Relaxed structures from a DFT study of a C vacancy near the interface of SiO2 on the polar faces of 4H-SiC

They can include metastable forms and reference structures, such as a clean host or a free molecule. Learned potentials proposed many of the starting structures, and made any amorphous part.

A periodic cell (C181H16O126Si240, charge -2), relaxed in HSE06:
563
Lattice="10.6704 11.089 0 -11.524 11.089 0 -0.8096 0.6209 25.9901" pbc="T T T"
C 4.161 4.641 0.436
C 3.642 15.73 0.524
C -7.912 7.642 0.644
C 3.25 7.694 0.603
C 1.93 2.415 0.655
C -1.102 3.074 0.745
Si 0.675 3.807 0.732
C -4.911 6.867 0.732
C 6.193 6.882 0.691
C -2.799 9.027 0.728
C 8.299 9.055 0.716
C 4.526 12.729 0.67
C -6.573 12.758 0.659
C 0.562 16.394 0.743
C -4.054 3.906 0.816
C -1.793 6.043 0.839
C -5.781 9.838 0.801
C 5.35 9.856 0.784
C 2.342 10.544 0.784
C -8.773 10.604 0.768
C -0.656 11.195 0.795
C 10.441 11.24 0.776
C -3.541 12.137 0.752
C 7.546 12.146 0.78
C 1.479 13.461 0.787
C -1.48 14.139 0.808
C -4.433 14.983 0.77
C -2.312 17.168 0.817
C -0.224 19.4 0.816
C 0.215 8.278 0.858
Si 2.984 5.927 1.184
Si -7.898 14.061 1.22
Si 2.339 16.954 1.188
Si -5.349 5.137 1.321
C 1.303 5.442 1.282
Si -6.199 8.102 1.349
Si 4.924 8.129 1.325
Si -4.045 10.328 1.291
Si 7.061 10.353 1.303
Si 3.216 13.987 1.253
Si -5.732 16.223 1.276
Si -2.327 4.321 1.419
Si -3.179 7.3 1.365
Si 1.931 8.781 1.368
Si -9.187 8.856 1.352
Si -1.086 9.481 1.409
Si 4.054 11.044 1.38
Si -7.055 11.083 1.37
Si 1.054 11.732 1.403
Si -10.059 11.834 1.381
Si -4.908 13.283 1.358
Si 6.184 13.277 1.39
Si 0.204 14.666 1.405
Si -2.751 15.416 1.403
Si -0.63 17.691 1.446
Si -3.643 18.429 1.352
Si -1.519 20.625 1.386
Si -1.434 1.422 1.511
Si -1.873 12.452 1.518
Si -0.094 6.562 1.557
C -7.959 14.151 3.148
C 2.326 16.944 3.137
C -6.227 8.101 3.23
C 4.93 8.112 3.202
C -9.187 8.833 3.238
C -4.061 10.326 3.207
C 7.049 10.323 3.213
C -7.075 11.101 3.248
C -4.935 13.266 3.241
C 3.195 13.984 3.18
C -5.729 16.208 3.171
C 5.286 16.212 3.218
C -3.622 18.424 3.234
C 0.534 3.606 3.332
C -2.402 4.354 3.289
C -3.236 7.325 3.252
C 1.938 8.663 3.256
C -1.097 9.514 3.288
C 4.032 11.021 3.257
C 1.055 11.713 3.281
C -10.06 11.805 3.261
C -1.917 12.482 3.349
C 9.165 12.488 3.346
C 6.154 13.241 3.268
C 0.21 14.688 3.28
C -2.759 15.454 3.272
C -0.632 17.671 3.298
C -1.51 20.633 3.267
C -0.305 6.58 3.394
Si 4.409 6.337 3.621
Si 2.134 4.304 3.837
Si -4.509 8.582 3.84
Si 6.611 8.582 3.838
Si -8.369 12.371 3.847
Si -6.235 14.529 3.823
Si 1.924 15.218 3.83
Si -4.064 16.698 3.848
Si 4.018 17.45 3.833
Si 0.195 1.953 3.927
Si -0.684 4.816 3.909
Si -3.669 5.598 3.869
Si 1.466 6.837 3.943
Si -1.541 7.805 3.936
Si 3.615 9.268 3.865
Si -7.495 9.353 3.866
Si 0.64 9.948 3.893
Si -10.469 10.07 3.876
Si -2.363 10.753 3.911
Si 8.733 10.773 3.902
Si -5.355 11.546 3.86
Si 5.742 11.512 3.873
Si 2.763 12.254 3.866
Si -0.204 12.965 3.93
Si -3.224 13.737 3.892
Si 7.864 13.725 3.906
Si 4.879 14.481 3.86
Si -1.06 15.936 3.896
Si 1.079 18.183 3.854
Si -1.927 18.912 3.887
C 4.423 6.342 5.659
C -4.516 8.577 5.744
C 6.589 8.566 5.737
C -6.221 14.484 5.73
C 1.918 15.221 5.742
C -4.082 16.695 5.741
C 4.021 17.446 5.738
C 0.184 1.885 5.821
C 2.32 4.134 5.772
C -0.689 4.861 5.811
C -3.67 5.605 5.765
C 1.463 7.073 5.821
C -1.539 7.824 5.815
C -7.493 9.325 5.761
C 3.6 9.299 5.763
C -10.474 10.044 5.775
C 0.62 10.021 5.788
C -2.376 10.764 5.791
C 8.719 10.758 5.787
C -5.357 11.521 5.754
C 5.737 11.505 5.766
C -8.349 12.289 5.756
C 2.756 12.262 5.769
C -0.224 12.986 5.804
C -3.228 13.732 5.773
C 7.86 13.723 5.79
C 4.879 14.476 5.76
C -1.076 15.945 5.775
C 1.069 18.175 5.751
C -1.935 18.906 5.771
Si 4.873 8.047 6.335
Si -5.818 16.221 6.318
Si 0.619 3.632 6.374
Si -2.381 4.367 6.389
Si 2.754 5.843 6.385
Si -0.243 6.579 6.398
Si -3.248 7.336 6.378
Si -6.22 8.083 6.369
Si -9.192 8.815 6.384
Si 1.901 8.786 6.399
Si -1.093 9.535 6.412
Si -4.088 10.29 6.394
Si 7.012 10.276 6.394
Si 4.032 11.017 6.389
Si -7.07 11.052 6.379
Si 1.054 11.75 6.403
Si -10.051 11.775 6.402
Si -1.949 12.492 6.385
Si 9.149 12.486 6.393
Si -4.949 13.246 6.364
Si 6.154 13.227 6.383
Si -7.93 14.01 6.377
Si 3.183 13.982 6.391
Si 0.214 14.721 6.38
Si -2.8 15.462 6.366
Si 5.295 16.208 6.367
Si 2.334 16.942 6.383
Si -0.641 17.677 6.366
Si -3.66 18.423 6.354
Si -1.512 20.633 6.393
C -2.794 15.455 8.247
C -5.805 16.211 8.222
C -0.639 17.678 8.246
C -3.663 18.428 8.234
C 0.632 3.633 8.27
C -2.383 4.36 8.272
C 2.759 5.848 8.295
C -0.228 6.587 8.276
C -3.249 7.338 8.255
C -6.217 8.073 8.268
C 4.88 8.063 8.251
C -9.192 8.806 8.279
C 1.904 8.803 8.295
C -1.09 9.544 8.298
C -4.088 10.288 8.289
C 7.01 10.283 8.29
C -7.067 11.033 8.283
C 4.029 11.022 8.291
C -10.044 11.766 8.299
C 1.049 11.761 8.297
C -1.95 12.487 8.259
C 9.14 12.484 8.27
C -4.948 13.226 8.253
C 6.145 13.218 8.269
C -7.912 13.983 8.287
C 3.181 13.977 8.292
C 0.216 14.722 8.26
C 5.29 16.206 8.254
C 2.328 16.937 8.284
C -1.513 20.632 8.283
Si -1.945 6.117 8.837
Si -1.487 14.201 8.844
Si 6.555 14.949 8.842
Si -4.541 14.959 8.818
Si -2.364 17.212 8.817
Si -1.064 3.11 8.854
Si 1.048 5.349 8.91
Si -4.943 6.837 8.893
Si -7.913 7.574 8.913
Si 3.187 7.568 8.914
Si 0.194 8.303 8.908
Si -2.806 9.052 8.905
Si -5.795 9.794 8.916
Si 5.303 9.78 8.911
Si -8.768 10.533 8.912
Si 2.328 10.523 8.919
Si -11.763 11.275 8.905
Si -0.668 11.272 8.91
Si -3.655 12.017 8.908
Si 7.441 12.01 8.917
Si 4.45 12.74 8.94
Si -6.647 12.752 8.931
Si -9.619 13.502 8.919
Si 1.479 13.491 8.924
Si -7.493 15.705 8.91
Si 3.601 15.701 8.919
Si 0.623 16.44 8.907
Si -5.366 17.925 8.871
Si -0.23 19.398 8.895
Si -3.229 20.141 8.896
C -1.051 3.095 10.717
C -1.944 6.123 10.686
C -1.474 14.186 10.707
C -4.544 14.943 10.674
C 6.547 14.938 10.694
C -2.363 17.214 10.667
C 1.049 5.345 10.825
C -4.94 6.833 10.791
C -7.908 7.571 10.821
C 3.192 7.572 10.824
C 0.19 8.299 10.8
C -2.807 9.049 10.801
C -5.792 9.788 10.824
C 5.305 9.785 10.822
C -8.771 10.528 10.804
C 2.323 10.528 10.809
C -11.768 11.278 10.8
C -0.672 11.279 10.804
C -3.649 12.017 10.822
C 7.445 12.014 10.83
C -9.618 13.503 10.831
C 1.477 13.5 10.832
C -7.486 15.701 10.822
C 3.605 15.699 10.828
C 0.622 16.434 10.819
C -5.361 17.923 10.775
C -0.235 19.388 10.788
C -3.23 20.138 10.794
C -6.646 12.743 10.865
C 4.447 12.74 10.872
Si -2.372 4.355 11.093
Si -2.796 15.447 11.081
Si -5.333 5.095 11.39
Si 2.762 5.846 11.446
Si -0.262 6.563 11.396
Si -3.222 7.302 11.388
Si -9.203 8.804 11.414
Si 1.894 8.801 11.418
Si -1.088 9.545 11.395
Si -4.081 10.285 11.434
Si 7.016 10.281 11.434
Si -10.054 11.77 11.403
Si 1.041 11.767 11.409
Si -1.941 12.519 11.449
Si -4.922 13.259 11.439
Si -5.756 16.186 11.377
Si -0.688 17.654 11.388
Si -3.646 18.391 11.375
Si -1.513 20.636 11.388
Si -1.515 1.428 11.452
Si 0.6 3.624 11.453
Si -6.201 8.065 11.461
Si 4.898 8.062 11.456
Si -7.078 11.003 11.475
Si 4.018 10.999 11.477
Si 6.173 13.254 11.451
Si -7.925 13.994 11.491
Si 3.169 13.991 11.5
Si 0.173 14.713 11.453
Si 2.333 16.935 11.45
C -2.364 4.337 12.818
C -2.788 15.428 12.805
C -5.285 5.082 13.271
C -0.289 6.531 13.299
C -3.202 7.269 13.285
C -9.222 8.797 13.29
C 1.876 8.796 13.294
C -1.085 9.558 13.265
C -4.08 10.281 13.324
C 7.017 10.279 13.325
C -10.05 11.768 13.263
C 1.045 11.766 13.268
C -5.707 16.172 13.259
C -0.715 17.621 13.29
C -3.625 18.358 13.273
C -1.51 20.647 13.26
C -1.518 1.452 13.433
C 0.56 3.626 13.41
C 2.784 5.86 13.353
C -6.182 8.057 13.405
C 4.918 8.056 13.401
C -7.079 10.982 13.402
C 4.016 10.98 13.403
C -1.945 12.543 13.43
C -4.905 13.269 13.374
C 6.189 13.266 13.386
C 0.133 14.715 13.41
C 2.353 16.949 13.358
C -7.942 14.012 13.457
C 3.15 14.01 13.466
Si -0.907 4.792 13.842
Si -3.463 5.436 13.791
Si -1.505 7.813 13.842
Si -1.335 15.883 13.835
Si -3.889 16.527 13.779
Si -1.931 18.902 13.833
Si -2.745 2.881 13.874
Si -6.546 6.3 13.919
Si 4.554 6.298 13.911
Si 1.418 7.07 13.89
Si -10.483 10.047 13.877
Si 0.614 10.044 13.881
Si -2.372 10.775 13.926
Si 8.726 10.773 13.925
Si -3.172 13.972 13.864
Si -6.177 14.506 13.949
Si 0.989 18.162 13.888
Si 0.222 1.874 13.989
Si 2.246 4.197 14.029
Si -4.437 8.528 13.956
Si 6.662 8.525 13.952
Si -7.545 9.217 14.029
Si 3.554 9.215 14.028
Si -5.355 11.521 13.956
Si 5.739 11.516 13.961
Si -8.365 12.239 13.956
Si 2.729 12.234 13.964
Si -0.206 12.961 13.993
Si 4.917 14.504 13.959
Si 1.815 15.286 14.039
C -2.382 4.406 15.133
C -2.809 15.498 15.122
H 1.262 7.141 15.338
H 0.827 18.232 15.336
O -6.309 6.164 15.549
O 4.8 6.163 15.541
O -1.562 7.942 15.473
O -10.43 10.212 15.523
O 0.664 10.206 15.528
O -1.984 19.025 15.465
O 2.001 4.483 15.646
O -4.11 8.563 15.588
O 6.993 8.553 15.584
O -7.774 8.939 15.65
O 3.33 8.942 15.649
O -2.367 10.511 15.558
O 8.733 10.504 15.556
O -5.446 11.53 15.574
O 5.631 11.523 15.579
O -8.573 12.116 15.587
O 2.518 12.108 15.596
O -6.007 14.719 15.581
O 5.077 14.718 15.591
O 0.426 1.655 15.651
O -0.002 12.739 15.656
O 1.562 15.572 15.658
Si -2.614 9 16.121
Si -3.036 20.081 16.116
H -2.398 4.447 16.218
Si -9.997 11.63 16.212
Si 1.095 11.621 16.222
H -2.826 15.538 16.207
Si -6.332 16.005 16.505
Si 4.754 16.005 16.514
H -0.703 1.753 17.07
Si 2.408 5.136 17.076
O 2.449 6.75 17.078
Si -8.027 8.244 17.106
Si 3.086 8.243 17.105
Si -5.294 11.824 17.137
Si 5.791 11.828 17.14
H -1.124 12.847 17.076
Si 1.969 16.224 17.091
O 2.007 17.838 17.085
O -4.062 12.842 17.336
O 7.017 12.858 17.316
O -7.637 15.665 17.393
O 3.449 15.666 17.404
O -4.83 5.275 17.648
O -5.248 16.364 17.642
O -2.35 8.936 17.688
O -6.628 12.538 17.726
O 4.458 12.534 17.743
O -2.768 20.013 17.683
O -6.574 8.181 17.796
O 4.546 8.178 17.782
O -9.874 11.486 17.813
O 1.208 11.467 17.824
O -1.087 1.528 17.926
O -5.031 10.39 17.854
O 6.076 10.397 17.856
O -1.493 12.628 17.941
O -9.022 9.092 18.059
O 2.096 9.087 18.068
O 1.51 4.584 18.297
O 1.08 15.678 18.327
Si -2.904 13.222 18.395
Si 8.179 13.232 18.374
O -2.383 3.765 18.494
O -2.811 14.844 18.522
Si -5.523 9.059 18.636
Si 5.583 9.062 18.632
O -2.15 6.467 18.701
O -2.578 17.545 18.704
Si -2.71 7.973 18.93
Si -9.617 10.318 18.934
Si 1.48 10.299 18.947
Si -3.127 19.057 18.929
O -4.322 8.056 19.032
O -4.737 19.156 19.044
Si -6.964 13.296 19.12
Si 4.123 13.296 19.137
Si -5.215 5.027 19.243
O -8.524 13.682 19.232
Si -5.647 16.118 19.235
O 2.563 13.69 19.263
O -6.037 14.564 19.392
O 5.054 14.564 19.399
Si -2.393 5.055 19.474
Si -2.831 16.143 19.49
Si 1.898 3.699 19.612
Si 1.462 14.797 19.648
H -6.259 5.925 19.726
O 0.089 9.968 19.687
H -6.697 17.014 19.707
O -0.351 21.107 19.66
O -3.318 12.51 19.786
O 7.75 12.53 19.765
O -6.228 9.552 19.987
O 4.858 9.551 19.972
O 0.543 2.982 20.124
O -3.868 5.21 20.122
O -8.575 10.656 20.149
O -4.309 16.307 20.127
O 2.517 10.656 20.159
O 0.107 14.093 20.181
O -2.058 8.577 20.259
O -6.555 12.247 20.267
O 4.53 12.248 20.284
O -2.449 19.65 20.252
O -1.293 4.823 20.622
Si -7.029 10.765 20.667
Si 4.066 10.758 20.67
O -1.745 15.921 20.655
O 2.461 4.642 20.826
Si -0.993 9.635 20.846
Si -1.423 20.757 20.818
O 2.02 15.734 20.873
Si -0.481 3.564 21.249
O -1.818 10.943 21.327
O 9.232 10.941 21.298
Si -2.822 12.217 21.291
Si 8.253 12.235 21.268
Si -0.932 14.672 21.296
O -1.517 2.426 21.693
O -1.96 13.521 21.735
O 1.071 6.654 21.766
O 0.647 17.771 21.761
O -0.263 8.925 22.101
O -0.647 20.086 22.07
Si 1.695 5.206 22.152
O -6.568 10.685 22.214
O 4.548 10.662 22.209
O -4.151 11.993 22.205
O 6.925 12.033 22.187
Si 1.246 16.321 22.181
O 0.47 4.153 22.425
O 0.003 15.292 22.482
Si 0.202 7.549 22.803
Si -0.201 18.711 22.773
Si -5.447 11.5 23.077
Si 5.635 11.531 23.062
O -1.089 6.667 23.246
O -1.519 17.868 23.228
O 2.606 5.448 23.459
O 2.121 16.567 23.513
O 4.774 12.651 23.808
O -6.248 12.625 23.874
O -2.596 4.42 24.042
O 0.764 18.994 24.042
O 1.179 7.858 24.062
O -2.658 15.542 24.13
O -7.298 14.783 24.193
O -1.46 2.036 24.311
O -6.029 6.009 24.329
O -7.126 8.227 24.308
O -4.366 8.204 24.34
O 3.966 8.198 24.252
O -8.746 10.125 24.346
O 2.365 10.109 24.295
O -4.909 10.592 24.281
O 6.198 10.675 24.291
O -11.089 11.355 24.338
O -1.742 13.114 24.346
O 3.708 14.789 24.255
O -6.385 17.11 24.268
O -4.812 19.366 24.29
Si -1.56 5.666 24.433
O -2.366 10.375 24.367
O 0.015 11.252 24.364
O -8.834 12.674 24.353
O 2.213 12.667 24.409
O -2.777 21.477 24.363
Si -1.909 16.961 24.502
Si -7.761 16.256 24.571
Si 3.263 16.261 24.634
Si 5.35 7.536 24.815
Si -8.635 8.58 24.788
Si 2.467 8.564 24.76
Si -7.394 13.305 24.766
Si 3.669 13.291 24.777
Si -5.757 7.517 24.861
Si -3.748 9.651 24.869
Si 7.343 9.699 24.854
Si 1.516 11.307 24.932
Si -9.588 11.362 24.918
Si -1.446 11.623 24.928
Si 9.628 11.679 24.908
Si -2.442 3.123 25.036
O -0.289 4.926 25.076
Si -2.697 14.206 25.081
O -0.502 16.759 25.321
O -2.388 6.691 25.403
O -4.043 13.222 25.364
O 6.916 13.219 25.376
O -2.951 17.849 25.371
H 1.204 2.874 25.563
H -4.84 4.509 25.712
H -6.619 10.467 25.698
H 4.511 10.502 25.682
H 0.585 14.082 25.684
H -5.204 15.583 25.667
H -1.06 19.978 25.712
H -0.638 8.79 25.76
